Relaxed structures: I4/mmm Ba2PbO4(110) on Pm-3m KHgF3(100)

2 cells of Ba2PbO4(110) on 4 of KHgF3(100), with [1-10] along [011]; the film is strained by +4.6% and −3.7% in the plane and +0.1% along its normal. The learned potential PET-MAD placed the film on the substrate, for up to three pairs of terminations. DFT then relaxed up to 6 Å on each side of the interface, with the rest of the substrate held and the rest of the film rigid, and the same atoms of each slab alone.

The interface (24 Ba, 60 F, 20 Hg, 20 K, 48 O and 12 Pb atoms), relaxed in r2SCAN+rVV10:
184
Lattice="4.5102 4.5102 0 -9.0205 9.0205 0 0 0 53.76" pbc="T T F"
F -2.383 2.967 7.388
F 2.127 2.967 7.388
F -6.893 7.477 7.388
F -2.383 7.477 7.388
K -0.119 4.198 7.748
K -4.629 8.708 7.748
K -0.118 8.708 7.748
K -4.629 13.219 7.748
F -0.188 1.912 9.144
F -4.698 6.422 9.144
F -0.188 6.422 9.144
F -4.698 10.932 9.144
Hg 2.063 2.162 9.462
Hg -2.447 6.672 9.462
Hg 2.063 6.672 9.462
Hg -2.447 11.182 9.462
F -2.755 4.448 9.989
F 1.755 4.448 9.989
F -7.265 8.958 9.989
F -2.755 8.958 9.989
F -1.782 2.24 11.634
F -6.292 6.75 11.634
F -1.782 6.75 11.634
F -6.292 11.26 11.634
K -0.283 4.516 11.793
K 4.227 4.516 11.793
K -4.793 9.026 11.793
K -0.283 9.026 11.793
Hg -2.255 2.255 13.861
F 0 2.255 13.861
Hg 2.255 2.255 13.861
F -2.255 4.51 13.861
F 2.255 4.51 13.861
Hg -6.765 6.765 13.861
F -4.51 6.765 13.861
Hg -2.255 6.765 13.861
F 0 6.765 13.861
F -6.765 9.021 13.861
F -2.255 9.021 13.861
F -4.51 11.276 13.861
K 0 0 16.116
F -2.255 2.255 16.116
F 2.255 2.255 16.116
K -4.51 4.51 16.116
K 0 4.51 16.116
F -6.765 6.765 16.116
F -2.255 6.765 16.116
K -4.51 9.021 16.116
Hg -2.255 2.255 18.371
F 0 2.255 18.371
Hg 2.255 2.255 18.371
F -2.255 4.51 18.371
F 2.255 4.51 18.371
Hg -6.765 6.765 18.371
F -4.51 6.765 18.371
Hg -2.255 6.765 18.371
F 0 6.765 18.371
F -6.765 9.021 18.371
F -2.255 9.021 18.371
F -4.51 11.276 18.371
K 0 0 20.626
F -2.255 2.255 20.626
F 2.255 2.255 20.626
K -4.51 4.51 20.626
K 0 4.51 20.626
F -6.765 6.765 20.626
F -2.255 6.765 20.626
K -4.51 9.021 20.626
Hg -2.255 2.255 22.881
F 0 2.255 22.881
Hg 2.255 2.255 22.881
F -2.255 4.51 22.881
F 2.255 4.51 22.881
Hg -6.765 6.765 22.881
F -4.51 6.765 22.881
Hg -2.255 6.765 22.881
F 0 6.765 22.881
F -6.765 9.021 22.881
F -2.255 9.021 22.881
F -4.51 11.276 22.881
K 0.009 4.289 24.666
K 4.291 4.518 24.665
F -2.832 7.006 25.11
F -2.012 10.697 25.109
F -1.707 2.245 25.152
F 2.247 2.802 25.152
K -4.368 4.73 25.18
K -4.288 9.16 25.179
F 0.149 6.683 25.704
F -6.845 9.167 25.703
Hg -1.927 6.837 26.991
Hg -6.691 7.091 26.99
Hg 1.58 1.75 27.11
Hg 1.754 6.087 27.11
F 0.524 3.909 27.174
F 3.912 5.031 27.174
F -4.417 6.459 27.409
F -2.558 9.111 27.407
F -3.121 3.91 28.286
F -5.106 10.407 28.286
O -1.086 6.098 28.666
O -7.428 7.931 28.666
O 1.364 1.919 29.272
O 1.923 5.871 29.272
Ba -0.658 3.61 29.458
Ba 3.615 3.849 29.459
Ba -3.5 6.047 29.882
Pb 0.32 7.13 29.925
Pb -6.396 9.337 29.925
Ba -2.97 10.027 29.882
O -4.816 8.081 30.375
O -0.938 8.709 30.375
O -2.778 3.598 31.3
O -5.421 10.751 31.3
O -0.409 5.745 31.415
O -7.778 8.604 31.417
O -3.286 6.334 32.833
O -2.69 10.231 32.833
Pb -1.8 4.841 32.883
Pb -4.175 11.725 32.883
Ba -5.094 8.11 32.995
Ba -0.908 8.43 32.995
Ba 1.41 1.748 33.063
Ba 1.754 5.917 33.061
O -0.458 3.284 33.177
O 3.296 4.054 33.179
O -2.999 3.762 34.456
O -0.744 6.015 34.458
O -7.51 8.27 34.458
O -5.254 10.527 34.456
O 1.126 1.834 35.978
Ba -0.602 3.576 35.985
Ba 3.625 3.947 35.984
O 1.895 5.688 35.982
Ba -3.141 6.202 35.984
Pb 0.385 7.145 35.982
O -4.87 7.943 35.982
O -1.129 8.599 35.978
Pb -6.38 9.4 35.982
Ba -2.857 10.341 35.985
O -2.999 3.76 37.508
O -0.744 6.017 37.506
O -7.509 8.272 37.506
O -5.255 10.525 37.508
Ba 1.369 1.692 39.033
O -0.36 3.433 39.031
O 3.381 4.089 39.028
Pb -1.87 4.89 39.032
Ba 1.653 5.831 39.035
O -3.384 6.344 39.028
Ba -5.112 8.086 39.035
Ba -0.886 8.457 39.033
O -2.615 10.198 39.031
Pb -4.125 11.655 39.032
O -2.999 3.762 40.555
O -0.744 6.015 40.557
O -7.51 8.27 40.557
O -5.254 10.527 40.555
Ba -0.557 3.669 42.089
Ba 3.676 3.942 42.09
Ba -3.09 6.197 42.09
Pb 0.393 7.147 42.119
Pb -6.373 9.403 42.119
Ba -2.812 10.435 42.089
O 1.124 1.856 42.16
O 1.859 5.618 42.151
O -4.906 7.873 42.151
O -1.131 8.622 42.16
O -2.892 3.86 43.472
O -5.147 10.625 43.472
O -0.7 6.049 43.687
O -7.466 8.305 43.687
Ba 1.146 1.56 45.084
Ba 1.572 5.645 45.088
Ba -5.193 7.9 45.088
Ba -1.109 8.326 45.084
O -0.274 3.656 45.283
O 3.668 4.224 45.275
Pb -2.099 4.654 45.296
O -3.098 6.479 45.275
O -2.53 10.422 45.283
Pb -4.354 11.42 45.296
O 1.103 7.856 46.283
O -5.662 10.112 46.283

The strained slab of I4/mmm Ba2PbO4(110) alone (24 Ba, 48 O and 12 Pb atoms), relaxed in r2SCAN+rVV10:
84
Lattice="4.5102 4.5102 0 -9.0205 9.0205 0 0 0 30.72" pbc="T T F"
O -1.144 5.612 6.603
O -3.4 12.378 6.603
O 1.395 1.961 7.637
O 1.964 5.898 7.648
Pb 0.146 6.91 7.611
O -4.793 8.162 7.635
O -0.851 8.735 7.627
Pb -6.617 9.162 7.611
Ba -0.697 3.388 7.792
Ba 3.394 3.808 7.79
Ba -3.368 6.066 7.79
Ba -2.949 10.156 7.792
O -2.973 3.788 9.188
O -5.231 10.557 9.188
O -0.671 6.12 9.417
O -7.415 8.354 9.417
O -0.414 3.358 10.729
O 3.359 4.094 10.733
O -3.425 6.332 10.74
O -2.687 10.104 10.736
Ba 1.417 1.681 10.789
Pb -1.88 4.885 10.755
Ba 1.68 5.923 10.786
Ba -5.074 8.186 10.791
Ba -0.831 8.458 10.794
Pb -4.134 11.649 10.755
O -3.012 3.752 12.307
O -0.757 6.005 12.309
O -7.523 8.26 12.309
O -5.267 10.517 12.307
O 1.113 1.824 13.829
Ba -0.615 3.566 13.836
Ba 3.611 3.937 13.835
O 1.882 5.678 13.833
Ba -3.154 6.192 13.835
Pb 0.372 7.135 13.833
O -4.884 7.933 13.833
O -1.142 8.589 13.829
Pb -6.394 9.39 13.833
Ba -2.87 10.331 13.836
O -3.013 3.749 15.358
O -0.757 6.007 15.357
O -7.522 8.262 15.357
O -5.268 10.515 15.358
Ba 1.356 1.682 16.884
O -0.373 3.422 16.882
O 3.368 4.079 16.878
Pb -1.883 4.88 16.883
Ba 1.64 5.821 16.885
O -3.397 6.334 16.878
Ba -5.125 8.076 16.885
Ba -0.899 8.447 16.884
O -2.629 10.188 16.882
Pb -4.138 11.645 16.883
O -3.012 3.752 18.406
O -0.757 6.005 18.408
O -7.523 8.26 18.408
O -5.267 10.517 18.406
Ba -0.57 3.659 19.94
Ba 3.663 3.932 19.941
Ba -3.103 6.187 19.941
Ba -2.825 10.425 19.94
O 1.111 1.846 20.011
O 1.846 5.608 20.002
Pb 0.379 7.138 19.97
O -4.919 7.863 20.002
O -1.145 8.612 20.011
Pb -6.386 9.393 19.97
O -2.905 3.85 21.323
O -5.16 10.615 21.323
O -0.713 6.039 21.538
O -7.479 8.295 21.538
Ba 1.133 1.55 22.935
Ba 1.559 5.635 22.939
Ba -5.206 7.89 22.939
Ba -1.123 8.316 22.935
O -0.288 3.646 23.134
O 3.655 4.214 23.126
Pb -2.112 4.644 23.147
O -3.111 6.469 23.126
O -2.543 10.412 23.134
Pb -4.367 11.41 23.147
O 1.09 7.847 24.134
O -5.676 10.102 24.134

The interface (24 Ba, 60 F, 20 Hg, 20 K, 48 O and 12 Pb atoms), relaxed in r2SCAN+rVV10:
184
Lattice="4.5102 4.5102 0 -9.0205 9.0205 0 0 0 53.76" pbc="T T F"
Hg 2.244 2.246 7.392
Hg -2.267 6.756 7.392
Hg 2.244 6.756 7.392
Hg -2.267 11.267 7.392
F -0.011 2.241 7.523
F -2.27 4.5 7.499
F 2.241 4.5 7.499
F -4.521 6.752 7.523
F -0.011 6.752 7.523
F -6.78 9.01 7.499
F -2.27 9.01 7.499
F -4.521 11.262 7.523
K -0.006 4.496 9.545
K -4.516 9.007 9.545
K -0.006 9.007 9.545
K -4.516 13.517 9.545
F -2.257 6.761 9.671
F 2.253 6.761 9.671
F -6.768 11.271 9.671
F -2.257 11.271 9.671
Hg -2.255 2.255 11.916
F 0 2.255 11.916
Hg 2.255 2.255 11.916
F -2.255 4.51 11.916
F 2.255 4.51 11.916
Hg -6.765 6.765 11.916
F -4.51 6.765 11.916
Hg -2.255 6.765 11.916
F 0 6.765 11.916
F -6.765 9.021 11.916
F -2.255 9.021 11.916
F -4.51 11.276 11.916
K 0 0 14.171
F -2.255 2.255 14.171
F 2.255 2.255 14.171
K -4.51 4.51 14.171
K 0 4.51 14.171
F -6.765 6.765 14.171
F -2.255 6.765 14.171
K -4.51 9.021 14.171
Hg -2.255 2.255 16.426
F 0 2.255 16.426
Hg 2.255 2.255 16.426
F -2.255 4.51 16.426
F 2.255 4.51 16.426
Hg -6.765 6.765 16.426
F -4.51 6.765 16.426
Hg -2.255 6.765 16.426
F 0 6.765 16.426
F -6.765 9.021 16.426
F -2.255 9.021 16.426
F -4.51 11.276 16.426
K 0 0 18.681
F -2.255 2.255 18.681
F 2.255 2.255 18.681
K -4.51 4.51 18.681
K 0 4.51 18.681
F -6.765 6.765 18.681
F -2.255 6.765 18.681
K -4.51 9.021 18.681
Hg -2.255 2.255 20.936
F 0 2.255 20.936
Hg 2.255 2.255 20.936
F -2.255 4.51 20.936
F 2.255 4.51 20.936
Hg -6.765 6.765 20.936
F -4.51 6.765 20.936
Hg -2.255 6.765 20.936
F 0 6.765 20.936
F -6.765 9.021 20.936
F -2.255 9.021 20.936
F -4.51 11.276 20.936
K 0.089 0.102 22.657
K -0.024 8.977 22.757
F -2.689 6.248 23.06
F 1.995 2.026 23.154
F -1.604 2.064 23.215
F -6.982 7.407 23.212
K 0.264 4.077 23.328
K -5.006 9.319 23.361
F 0.037 6.822 24.573
F -2.199 9.034 24.591
Hg -2.204 6.794 25.121
F -4.523 6.908 25.225
F -2.11 4.493 25.254
Hg 2.273 6.69 25.32
Hg -2.311 11.281 25.303
F 2.046 4.399 25.446
F -4.589 11.056 25.478
F -6.619 9.125 25.825
F 0.023 2.422 26.036
K -0.038 8.972 26.385
K 4.424 4.43 26.503
Hg -6.734 11.249 26.622
K -0.261 4.907 26.979
K -4.1 8.725 26.977
F 1.405 6.834 27.346
F -2.192 10.47 27.35
F -1.833 7.206 27.366
O 2.833 3.087 28.487
F -7.938 9.816 28.56
O -3.901 5.107 28.691
O -0.868 5.22 29.764
Pb -2.644 6.366 29.75
O -3.855 8.098 29.763
Ba 0.968 7.328 29.866
Ba -1.675 10.01 29.876
Ba 0.552 3.14 30.028
Pb 4.132 4.162 29.954
O 3.006 5.869 30.118
Ba -5.714 9.752 30.083
O -3.599 11.599 30.168
O -1.419 7.66 31.293
O 2.879 3.195 31.468
O -3.544 5.406 31.531
O -8.079 9.73 31.461
Ba -1.219 5.283 32.946
Ba -3.775 7.755 32.943
Pb -0.283 8.738 32.906
O -5.468 9.6 32.928
Pb 1.929 1.949 32.985
O 0.304 3.311 32.96
Ba 2.972 5.564 32.984
O 1.081 7.145 32.967
O -1.767 10.222 32.951
Ba -3.58 11.897 32.982
O 0.817 0.827 34.482
O 3.071 3.08 34.483
O -3.694 5.335 34.483
O -1.438 7.592 34.482
Ba 0.675 3.267 36.009
Pb 4.201 4.21 36.008
O -1.055 5.008 36.007
O 2.687 5.664 36.003
Pb -2.565 6.465 36.008
Ba 0.959 7.406 36.01
O -4.079 7.919 36.003
Ba -5.806 9.661 36.01
Ba -1.58 10.033 36.009
O -3.31 11.773 36.007
O 0.816 0.825 37.533
O 3.072 3.082 37.531
O -3.693 5.337 37.531
O -1.439 7.59 37.533
Pb 1.946 1.955 39.057
O 0.432 3.409 39.053
Ba -1.296 5.151 39.06
Ba 2.93 5.523 39.058
O 1.2 7.263 39.056
Ba -3.835 7.778 39.058
Pb -0.31 8.72 39.057
O -5.565 9.518 39.056
O -1.823 10.174 39.053
Ba -3.551 11.916 39.06
O 0.817 0.827 40.58
O 3.071 3.08 40.582
O -3.694 5.335 40.582
O -1.438 7.592 40.58
Ba 0.726 3.263 42.115
Pb 4.208 4.213 42.144
Pb -2.557 6.468 42.144
Ba 1.004 7.5 42.114
Ba -5.761 9.755 42.114
Ba -1.529 10.028 42.115
O -1.09 4.939 42.176
O 2.684 5.687 42.185
O -4.081 7.942 42.185
O -3.345 11.704 42.176
O 0.924 0.925 43.497
O -1.331 7.691 43.497
O 3.115 3.115 43.712
O -3.65 5.37 43.712
Ba -1.378 4.965 45.114
Ba 2.706 5.391 45.109
Ba -4.059 7.646 45.109
Ba -3.633 11.73 45.114
Pb 1.717 1.72 45.321
O 0.718 3.544 45.3
O 1.286 7.487 45.308
Pb -0.538 8.485 45.321
O -5.479 9.742 45.308
O -1.537 10.309 45.3
O 0.409 0.412 46.309
O -1.847 7.177 46.309
